Relaxed surfaces of Ba2ZnO2Cl2 (Cmce)

Miller indices refer to the conventional cell with roughly a = 16.1 Å, b = 6.0 Å, c = 6.0 Å. A slab's termination, or an adsorbate's site, needn't be the most stable one. Unless it was free, the lattice is the bulk crystal's, which may come from another functional.

A (100) slab (8 Ba, 8 Cl, 8 O and 4 Zn atoms), relaxed in r2SCAN:
28
Lattice="6.0294 0 0 0 6.03 0 0 0 29.6725" pbc="T T F"
Cl 0 0 7.895
Cl 3.015 3.015 7.895
Ba 3.015 0 9.07
Ba 0 3.015 9.07
Zn 0 0 10.799
O 1.324 1.324 10.82
O 4.338 1.691 10.82
Zn 3.015 3.015 10.799
O 1.691 4.339 10.82
O 4.706 4.706 10.82
Ba 3.015 0 12.591
Ba 0 3.015 12.591
Cl 0 0 13.742
Cl 3.015 3.015 13.742
Cl 3.015 0 15.931
Cl 0 3.015 15.931
Ba 0 0 17.082
Ba 3.015 3.015 17.082
Zn 3.015 0 18.873
O 4.338 1.324 18.853
O 1.324 1.691 18.853
Zn 0 3.015 18.873
O 4.706 4.339 18.853
O 1.691 4.706 18.853
Ba 0 0 20.603
Ba 3.015 3.015 20.603
Cl 3.015 0 21.777
Cl 0 3.015 21.777

A (100) slab (12 Ba, 12 Cl, 12 O and 6 Zn atoms), relaxed in r2SCAN with the first 14 atoms held:
42
Lattice="6.0294 0 0 0 6.03 0 0 0 37.7043" pbc="T T F"
Cl 3.015 0 15.932
Cl 0 3.015 15.932
Ba 0 0 17.088
Ba 3.015 3.015 17.088
Zn 3.015 0 18.852
O 4.334 1.32 18.852
O 1.32 1.695 18.852
Zn 0 3.015 18.852
O 4.71 4.335 18.852
O 1.695 4.71 18.852
Ba 0 0 20.616
Ba 3.015 3.015 20.616
Cl 3.015 0 21.772
Cl 0 3.015 21.772
Cl 0 0 7.895
Cl 3.015 3.015 7.895
Ba 3.015 0 9.07
Ba 0 3.015 9.07
Zn 0 0 10.799
O 1.324 1.324 10.82
O 4.338 1.691 10.82
Zn 3.015 3.015 10.799
O 1.691 4.339 10.82
O 4.706 4.706 10.82
Ba 3.015 0 12.591
Ba 0 3.015 12.591
Cl 0 0 13.742
Cl 3.015 3.015 13.742
Cl 0 0 23.963
Cl 3.015 3.015 23.963
Ba 3.015 0 25.114
Ba 0 3.015 25.114
Zn 0 0 26.905
O 1.324 1.324 26.884
O 4.338 1.691 26.884
Zn 3.015 3.015 26.905
O 1.691 4.339 26.884
O 4.706 4.706 26.884
Ba 3.015 0 28.635
Ba 0 3.015 28.635
Cl 0 0 29.809
Cl 3.015 3.015 29.809
